Relaxed surfaces of AuIn2S3Cl (R-3m)

Miller indices refer to the conventional cell with roughly a = 7.8 Å, c = 19.2 Å. A slab's termination, or an adsorbate's site, needn't be the most stable one. Unless it was free, the lattice is the bulk crystal's, which may come from another functional.

A (12-35) slab (10 Au, 10 Cl, 20 In and 30 S atoms), relaxed in r2SCAN+rVV10 with the first 29 atoms held:
70
Lattice="7.6602 0 0 3.8702 20.0018 0 0 0 25.9531" pbc="T T F"
In 5.685 3.347 10.924
Cl 3.742 5.205 11.427
S 9.494 15.396 11.351
S 7.395 5.176 11.528
S 5.747 15.318 11.63
Au 8.85 13.11 11.767
In 5.685 7.052 11.969
In 3.79 17.053 11.969
In 7.62 17.053 11.969
Au 2.52 0.995 12.171
S 9.494 18.788 12.308
S 3.975 8.928 12.41
Cl 7.628 8.899 12.511
S 5.747 18.71 12.587
In 5.685 10.758 13.015
S 5.624 2.805 13.442
Cl 3.742 12.616 13.518
S 7.395 12.587 13.619
S 1.876 2.727 13.721
Au 4.98 0.519 13.858
In 3.75 4.462 14.06
In 7.58 4.462 14.06
In 5.685 14.463 14.06
Au 2.52 8.406 14.262
S 5.624 6.197 14.399
S 3.975 16.339 14.501
Cl 7.628 16.31 14.602
S 1.876 6.119 14.678
In 5.685 18.168 15.105
S 1.75 0.669 6.782
S 5.612 0.561 7.416
S 1.841 3.885 7.74
S 7.926 14.393 7.673
In 7.639 2.176 7.817
In 3.585 2.079 7.942
Au 4.761 18.949 8.012
S 5.676 3.81 8.311
Au 1.859 6.021 8.58
Au 5.771 6.06 8.614
S 1.887 8.303 8.826
In 9.23 15.879 8.921
Au 6.911 13.156 9.341
S 3.444 17.592 9.314
Cl 7.496 17.889 9.387
S 5.755 8.15 9.514
In 9.511 19.635 9.804
In 3.667 9.686 9.983
In 7.815 9.735 9.955
S 9.594 11.496 10.055
S 3.972 1.511 10.399
Cl 7.599 1.46 10.423
S 5.837 11.367 10.456
S 5.615 10.197 15.593
S 9.496 10.218 15.734
Au 10.265 15.05 15.83
Cl 3.875 19.897 15.838
S 7.382 19.847 15.879
In 1.878 1.728 15.992
In 7.619 12.085 16.063
Au 4.888 8.002 16.169
In 3.767 11.927 16.305
Cl 3.959 3.5 16.578
S 5.66 13.628 16.557
S 8.042 3.549 16.905
In 2.016 5.377 17.069
S 9.501 13.367 17.186
In 2.56 8.785 17.623
Cl 8.104 7.448 17.917
S 3.879 6.74 18.006
Cl 3.611 10.643 18.825

A (12-32) slab (10 Au, 10 Cl, 20 In and 30 S atoms), relaxed in r2SCAN+rVV10 with the first 27 atoms held:
70
Lattice="10.8615 0 0 5.5156 12.1179 0 0 0 25.8525" pbc="T T F"
S 11.105 12.11 11.045
In 5.487 6.04 11.213
Cl 8.222 6.013 11.204
Cl 13.614 6.067 11.222
In 13.676 12.099 11.213
S 16.247 12.087 11.381
Au 11.814 8.499 12.037
S 5.328 3.704 12.289
In 2.758 3.612 12.43
S 8.145 9.478 12.365
In 5.516 9.671 12.43
S 13.748 9.865 12.495
S 11.049 3.52 12.571
Au 10.079 10.844 12.823
S 5.646 7.255 13.479
Cl 2.763 1.158 13.638
In 10.89 1.185 13.647
In 8.217 7.244 13.647
Cl 8.155 1.212 13.656
S 10.788 7.233 13.815
Au 6.355 3.645 14.471
S 5.385 10.968 14.723
S 2.686 4.623 14.799
In 10.918 4.817 14.864
S 8.289 5.01 14.929
In 13.676 10.876 14.864
S 11.105 10.784 15.005
S 10.536 0.899 6.995
S 13.292 6.875 7.224
S 5.886 0.944 7.519
S 8.494 7.625 7.458
In 8.397 1.101 7.94
Au 6.983 5.973 7.953
In 10.834 6.91 8.015
S 10.973 4.474 8.162
Au 3.989 7.924 8.544
Au 1.055 1.571 8.731
In 2.608 4.831 8.741
Cl 8.399 10.987 8.754
S 5.288 4.736 8.88
Cl 13.673 10.714 8.908
In 10.948 11.006 8.857
S 10.84 8.654 9.834
In 5.535 2.352 9.88
In 8.214 8.643 9.852
S 2.841 2.569 9.951
S 8.099 2.314 10.103
S 5.636 8.383 10.098
Au 10.562 3.94 10.363
Au 4.612 5.882 15.503
S 11.14 2.501 15.919
Cl 8.303 8.627 16.036
In 10.96 8.405 16.131
Cl 13.686 8.443 16.051
S 5.329 2.216 16.207
In 2.795 2.34 16.215
Au 9.508 1.369 16.986
In 8.246 6.084 17.17
S 10.714 6.116 17.261
In 10.643 11.787 17.261
S 13.306 12.051 17.285
S 5.83 6.608 17.494
S 2.78 0.31 17.73
In 5.391 4.201 17.681
Au 6.468 11.043 18.192
In 13.749 9.86 18.376
Cl 3.115 3.875 18.519
S 11.244 9.582 18.468
Cl 7.726 3.882 18.615
S 5.015 9.671 19.343
